Relaxed point defects in Mg2SnGeN4 (Pmn21)

Each is one defect in a periodic cell, named by the atoms that it adds and removes. Nearby atoms may have rearranged, and its site needn't be the most stable one. Unless it was free, the lattice is the bulk crystal's, which may come from another functional.

One interstitial Cl atom (ClGe8Mg16N32Sn8, charge -1), loosely relaxed in r2SCAN:
65
Lattice="6.5318 5.8556 -5.3288 6.5318 -5.8556 -5.3288 -6.5318 5.8556 -5.3288" pbc="T T T"
Mg 4.94 4.963 -13.316
Ge 3.347 7.806 -13.305
N 3.313 3.755 -12.725
N 6.558 3.921 -12.564
N 4.657 6.86 -12.356
Mg 1.63 0.979 -10.845
Mg 11.484 0.979 -10.841
Mg 4.883 1.005 -10.658
Mg 8.232 1.005 -10.66
Sn 3.259 3.818 -10.653
Ge 6.557 3.869 -10.697
Mg 1.645 6.851 -10.701
Mg 4.822 6.766 -10.261
N 6.558 2.078 -10.121
N 1.533 4.862 -10.131
N 0.024 7.967 -10.087
N 5.024 4.73 -10.035
N 3.191 1.903 -9.874
N 9.921 1.902 -9.873
N 3.186 7.852 -9.878
Cl 0.031 0.744 -9.039
Sn 6.556 2.01 -8.052
Mg 1.643 -0.892 -7.986
Mg 4.808 -0.864 -8.043
Mg 8.306 -0.864 -8.041
Ge 3.234 1.951 -7.977
Mg 4.91 4.829 -7.98
Mg -1.564 4.883 -8.039
Mg 1.614 4.883 -8.039
Ge -3.177 7.843 -8.035
Ge 3.228 7.842 -8.036
Sn 0.025 7.887 -8.016
N 4.772 6.848 -7.677
N 6.557 -1.595 -7.516
N -3.183 3.756 -7.482
N 3.234 3.757 -7.48
N 3.268 -2.101 -7.398
N 4.817 1.091 -7.44
N 8.296 1.091 -7.437
N -1.685 6.875 -7.409
N 1.735 6.875 -7.411
N 6.557 3.897 -7.252
N 0.025 3.964 -7.135
N 1.929 1.006 -7.021
Sn 0.026 1.933 -7.028
N 6.553 -3.621 -5.769
Ge 6.555 -1.816 -5.623
Mg 4.935 0.996 -5.374
Sn -3.218 3.817 -5.417
Sn 3.271 3.82 -5.417
Ge 6.557 3.884 -5.385
Sn 3.322 -2.038 -5.325
Ge 0.026 4.076 -5.238
Mg 1.76 0.912 -4.925
N -4.919 4.797 -4.866
N 4.971 4.799 -4.862
N 5.046 -0.992 -4.803
N 0.025 2.192 -4.777
N -1.573 4.896 -4.76
N 1.624 4.897 -4.759
N 1.558 -1.126 -4.706
N 3.396 1.999 -4.548
Mg 1.672 -1.027 -2.651
Sn 0.023 2.17 -2.514
N 1.809 0.993 -2.349

One interstitial Cl atom (ClGe8Mg16N32Sn8, charge +1), loosely relaxed in r2SCAN:
65
Lattice="6.5318 5.8556 -5.3288 6.5318 -5.8556 -5.3288 -6.5318 5.8556 -5.3288" pbc="T T T"
Mg 4.917 4.882 -13.339
N 3.251 3.772 -12.753
N 4.812 6.864 -12.734
N 6.448 3.868 -12.468
Mg 1.623 1.214 -10.89
Mg 11.462 0.948 -10.672
Mg 4.843 0.977 -10.659
Mg 8.13 0.954 -10.695
Sn 3.257 3.895 -10.679
Ge 6.445 3.827 -10.604
Mg 1.608 6.833 -10.632
Mg 4.9 6.813 -10.648
N 6.505 2.049 -10.076
N -0.029 2.176 -10.095
N 1.521 4.859 -10.083
N 4.983 4.851 -10.05
N -0.027 7.961 -10.091
N 9.789 1.815 -9.887
N 3.237 2.003 -9.899
N 3.25 7.792 -9.876
Cl 1.548 -0.279 -9.146
Mg 4.8 -0.976 -7.99
Mg 8.15 -0.967 -7.989
Sn 6.501 1.918 -8.028
Ge 9.787 1.865 -8.03
Ge 3.238 1.997 -8.008
Sn -0.024 2.068 -7.998
Mg -1.644 4.929 -7.993
Mg 1.609 4.902 -8.008
Mg 4.846 4.901 -8.001
Ge 3.235 7.817 -7.99
Sn -0.031 7.887 -8.007
N -3.258 3.69 -7.544
N 4.735 1.008 -7.422
N 8.251 1.002 -7.379
N 3.232 3.775 -7.425
N 6.457 3.84 -7.36
N -1.776 6.898 -7.415
N 1.696 6.881 -7.441
N 4.777 6.878 -7.419
N 3.28 -2.168 -7.276
N 6.492 -1.884 -7.234
N 1.705 1.141 -7.246
N -0.031 3.965 -7.227
Mg 1.648 -0.991 -7.028
Sn -3.169 3.73 -5.483
Ge 6.397 3.797 -5.512
Ge 6.522 -1.898 -5.363
Ge -0.022 3.941 -5.363
Sn 3.225 3.874 -5.362
N -5.014 4.749 -5.372
Mg 4.865 0.968 -5.342
Sn 3.362 -2.123 -5.194
Mg 1.6 1.06 -5.127
N 1.54 -1.053 -4.852
N -0.068 2.17 -4.757
N -1.588 4.84 -4.763
N 5.008 4.817 -4.786
N 5.007 -0.988 -4.719
N 1.502 4.851 -4.741
N 3.293 1.997 -4.58
Mg 1.598 -0.981 -2.66
Ge 3.267 2.005 -2.725
Sn -0.085 2.088 -2.702
N 1.684 1.072 -2.26

One interstitial Cl atom (ClGe8Mg16N32Sn8, atomic moments summing to 0.8 μB), loosely relaxed in r2SCAN:
65
Lattice="6.5318 5.8556 -5.3288 6.5318 -5.8556 -5.3288 -6.5318 5.8556 -5.3288" pbc="T T T"
Mg 4.93 4.893 -13.308
N 3.326 3.633 -12.949
N 4.783 6.875 -12.734
N 6.534 3.904 -12.579
N 1.437 4.714 -11.102
Sn 3.327 3.728 -10.857
Mg 1.627 6.847 -10.812
Mg 11.423 0.915 -10.676
Ge 6.546 3.881 -10.715
Mg 1.62 0.948 -10.624
Mg 4.907 0.945 -10.632
Mg 4.851 6.789 -10.648
Mg 8.155 1.036 -10.406
N 5.008 4.774 -10.153
N -0.014 2.078 -10.094
N 6.48 2.126 -10.06
N 0.005 7.937 -10.087
N 3.251 1.941 -9.872
N 9.869 1.957 -9.893
N 3.236 7.84 -9.896
Cl 2.397 5.314 -9.096
Mg 1.623 -0.999 -8.019
Mg 4.835 -0.988 -8.041
Ge 3.252 1.937 -7.972
Sn -0.009 2.012 -8.013
Ge 9.82 1.98 -8.04
Sn 6.474 2.053 -8.009
Mg -1.603 4.85 -8.01
Mg 4.768 4.817 -8.012
Sn 0.017 7.849 -7.984
Ge 3.228 7.812 -7.993
Mg 8.126 -1.021 -7.95
N 8.247 1.061 -7.577
N 1.706 0.981 -7.459
N 3.248 -2.106 -7.431
N 6.391 -2.086 -7.405
N 4.797 0.972 -7.436
N -3.261 3.752 -7.43
N -1.702 6.816 -7.387
N 4.748 6.815 -7.428
N 3.314 3.597 -7.153
N -0.039 3.866 -7.168
N 6.492 3.939 -7.225
N 1.714 7.041 -7.139
Mg 1.673 4.907 -7.043
Ge 6.394 -2.084 -5.526
Sn 3.244 -2.033 -5.371
Mg 1.61 0.904 -5.384
Mg 4.94 0.899 -5.359
Sn -3.277 3.851 -5.36
Ge 6.538 3.888 -5.353
Ge -0.066 3.811 -5.291
Sn 3.36 3.687 -5.109
N 5.008 -1.077 -4.78
N -0.01 2.02 -4.776
N -5.005 4.822 -4.762
N -1.547 4.821 -4.755
N 1.543 4.777 -4.828
N 1.529 -1.055 -4.746
N 5.039 4.816 -4.701
N 3.268 1.736 -4.554
Mg 1.623 -1.008 -2.663
Ge 3.28 1.801 -2.705
Sn -0.028 1.86 -2.721
N 1.727 0.962 -2.045
